Relaxed structures: In0.375Al0.4375Ga0.1875As/In0.125Ga0.875As0.375Sb0.625 on InP(001)

Each layer is strained to the substrate's lattice, and an alloy is one quasirandom cell.

A superlattice of the two layers (Al10As31Ga25In13Sb17), relaxed in r2SCAN:
96
Lattice="8.3226 0 0 0 8.3226 0 0 0 35.5294" pbc="T T T"
Al 4.168 0.022 0.832
In 4.144 4.139 0.81
In 8.308 0.02 0.909
In 0.012 4.135 0.893
As 2.202 0.006 2.303
As 6.114 0.006 2.341
As 2.101 4.149 2.43
As 6.217 4.15 2.421
Ga 2.121 2.043 3.704
Ga 6.196 2.056 3.739
Al 2.118 6.271 3.683
Al 6.199 6.262 3.719
As 0.02 1.976 5.006
As 0.019 6.352 4.977
As 4.136 2.078 5.13
As 4.135 6.24 5.101
Al 0.042 8.317 6.444
In 0.054 4.168 6.454
Al 4.124 4.165 6.459
Al 4.129 8.315 6.452
As 6.244 8.321 7.689
As 6.137 4.164 7.805
As 2.092 8.314 7.871
As 2.204 4.164 7.987
Ga 2.129 2.045 9.295
In 6.197 2.043 9.295
Al 2.126 6.272 9.306
In 6.194 6.281 9.303
As 0.099 2.083 10.654
As 0.098 6.238 10.655
As 4.064 1.971 10.822
As 4.058 6.358 10.827
In 0.04 0.001 12.202
In 0.032 4.159 12.215
Al 4.121 0.004 12.292
In 4.131 4.161 12.276
As 6.184 8.316 13.668
As 2.05 4.165 13.843
As 6.273 4.162 13.79
As 2.14 8.318 13.752
Ga 6.272 2.038 15.078
Ga 2.053 2.059 15.111
Al 2.062 6.263 15.119
Al 6.267 6.277 15.084
As 4.166 2.056 16.358
As 4.169 6.274 16.356
As 0.001 2.052 16.515
As 0.001 6.283 16.51
Ga -0.001 4.169 17.847
Ga 0.05 0.006 17.95
In 4.172 4.161 17.853
In 4.098 0.006 17.951
As 1.982 0.011 19.469
Sb 1.996 4.153 19.51
Sb 6.332 4.152 19.531
Sb 6.323 0.012 19.564
Ga 2.04 6.364 20.924
Ga 2.037 1.96 20.963
Ga 6.266 2.092 21.116
Ga 6.259 6.233 21.076
Sb 4.106 6.276 22.533
Sb 0.04 2.048 22.634
Sb 4.108 2.049 22.583
Sb 0.039 6.275 22.572
Ga 0.121 4.191 24.095
Ga 4.038 4.187 24.095
Ga 0.003 8.29 24.196
Ga 4.153 8.297 24.195
Sb 6.258 4.187 25.537
As 2.064 4.202 25.56
As 2.059 8.291 25.553
As 6.262 8.274 25.551
Ga 2.036 2.081 26.833
Ga 6.293 1.963 26.925
Ga 2.05 6.256 26.989
Ga 6.281 6.336 27.076
Sb 4.134 2.042 28.323
As 4.136 6.305 28.3
Sb 0.037 2.059 28.509
As 0.036 6.277 28.493
Ga 0.007 4.274 29.94
In 4.167 4.275 29.886
Ga 0.108 8.222 30.026
In 4.045 8.232 30.037
Sb 2.021 4.189 31.587
Sb 6.31 4.205 31.586
As 1.98 8.271 31.613
Sb 6.328 8.279 31.572
Ga 2.054 1.973 33.016
Ga 6.256 2.071 33.081
Ga 2.054 6.326 33.099
Ga 6.252 6.251 33.18
Sb 4.143 1.984 34.606
Sb 0.01 2.067 34.618
Sb 0.013 6.25 34.69
Sb 4.137 6.337 34.679
